Relaxed structures: F-43m InSb(110) on P213 RuGe(110)

1 cell of InSb(110) on 1 of RuGe(110), with [1-10] along [001]; the film is strained by +4.9% and +4.9% in the plane and −3.2% along its normal. The learned potential PET-MAD placed the film on the substrate, for up to three pairs of terminations. DFT then relaxed up to 6 Å on each side of the interface, with the rest of the substrate held and the rest of the film rigid, and the same atoms of each slab alone.

The interface (28 Ge, 10 In, 28 Ru and 10 Sb atoms), relaxed in r2SCAN+rVV10:
76
Lattice="4.8428 0 0 0 6.8488 0 0 0 60.48" pbc="T T F"
Ge 1.743 0.163 7.878
Ru 4.217 0.81 8.508
Ge 0.674 2.879 8.49
Ru 3.047 3.296 9.27
Ru 0.721 5.174 9.338
Ge 3.228 5.678 9.878
Ru 1.825 0.894 10.216
Ge 4.084 1.656 10.783
Ge 1.635 3.453 11.236
Ru 4.193 4.269 11.834
Ge 0.794 6.213 11.841
Ru 3.038 6.841 12.703
Ru 0.634 1.712 12.752
Ge 3.213 2.304 13.562
Ru 1.8 4.303 13.562
Ge 4.051 5.137 14.154
Ge 1.629 0 14.682
Ru 4.222 0.834 15.274
Ge 0.792 2.832 15.274
Ru 3.042 3.424 16.108
Ru 0.621 5.137 16.152
Ru 1.8 0.878 16.986
Ge 3.213 5.729 16.986
Ge 4.051 1.712 17.578
Ge 1.629 3.424 18.106
Ru 4.222 4.258 18.698
Ge 0.792 6.257 18.698
Ru 3.042 0 19.532
Ru 0.621 1.712 19.577
Ge 3.213 2.304 20.411
Ru 1.8 4.303 20.411
Ge 4.051 5.137 21.003
Ge 1.629 0 21.531
Ru 4.222 0.834 22.123
Ge 0.792 2.832 22.123
Ru 3.042 3.424 22.957
Ru 0.621 5.137 23.001
Ru 1.8 0.878 23.835
Ge 3.213 5.729 23.835
Ge 4.051 1.712 24.427
Ge 1.629 3.424 24.955
Ru 4.222 4.258 25.547
Ge 0.792 6.257 25.547
Ru 0.63 1.715 26.417
Ru 3.049 6.846 26.369
Ge 3.214 2.331 27.243
Ru 1.784 4.315 27.251
Ge 4.06 5.127 27.872
Ge 1.62 0.01 28.332
Ru 4.216 0.864 28.926
Ge 0.798 2.886 29.025
Ru 3.081 3.433 29.824
Ru 0.65 5.221 29.904
Ru 1.823 0.916 30.61
Ge 3.226 5.757 30.616
Ge 4.128 1.688 31.258
In 1.552 3.356 32.037
Sb 0.797 6.214 32.513
In 4.077 0.861 34.514
Sb 1.691 2.465 34.693
In 1.679 4.354 36.8
Sb 4.099 5.993 36.8
In 4.101 0.93 39.033
Sb 1.678 2.569 39.033
In 1.679 4.354 41.265
Sb 4.099 5.993 41.266
In 4.101 0.93 43.498
Sb 1.678 2.569 43.499
In 1.679 4.354 45.731
Sb 4.099 5.993 45.731
In 4.101 0.93 47.964
Sb 1.678 2.569 47.964
In 1.686 4.324 50.237
Sb 4.103 5.936 50.18
In 4.091 1.39 51.808
Sb 1.669 2.704 52.597

The strained slab of F-43m InSb(110) alone (10 In and 10 Sb atoms), relaxed in r2SCAN+rVV10:
20
Lattice="4.8428 0 0 0 6.8488 0 0 0 33.6" pbc="T T F"
Sb 4.049 6.228 6.557
In 1.627 4.912 7.357
In 4.047 0.974 8.926
Sb 1.626 2.602 8.989
In 1.623 4.444 11.22
Sb 4.043 6.083 11.22
In 4.044 1.019 13.452
Sb 1.621 2.659 13.453
In 1.623 4.444 15.685
Sb 4.043 6.083 15.686
In 4.044 1.019 17.918
Sb 1.621 2.659 17.918
In 1.623 4.444 20.151
Sb 4.043 6.083 20.151
In 4.044 1.019 22.383
Sb 1.621 2.659 22.384
Sb 4.047 6.025 24.6
In 1.629 4.413 24.656
In 4.034 1.479 26.227
Sb 1.612 2.793 27.017
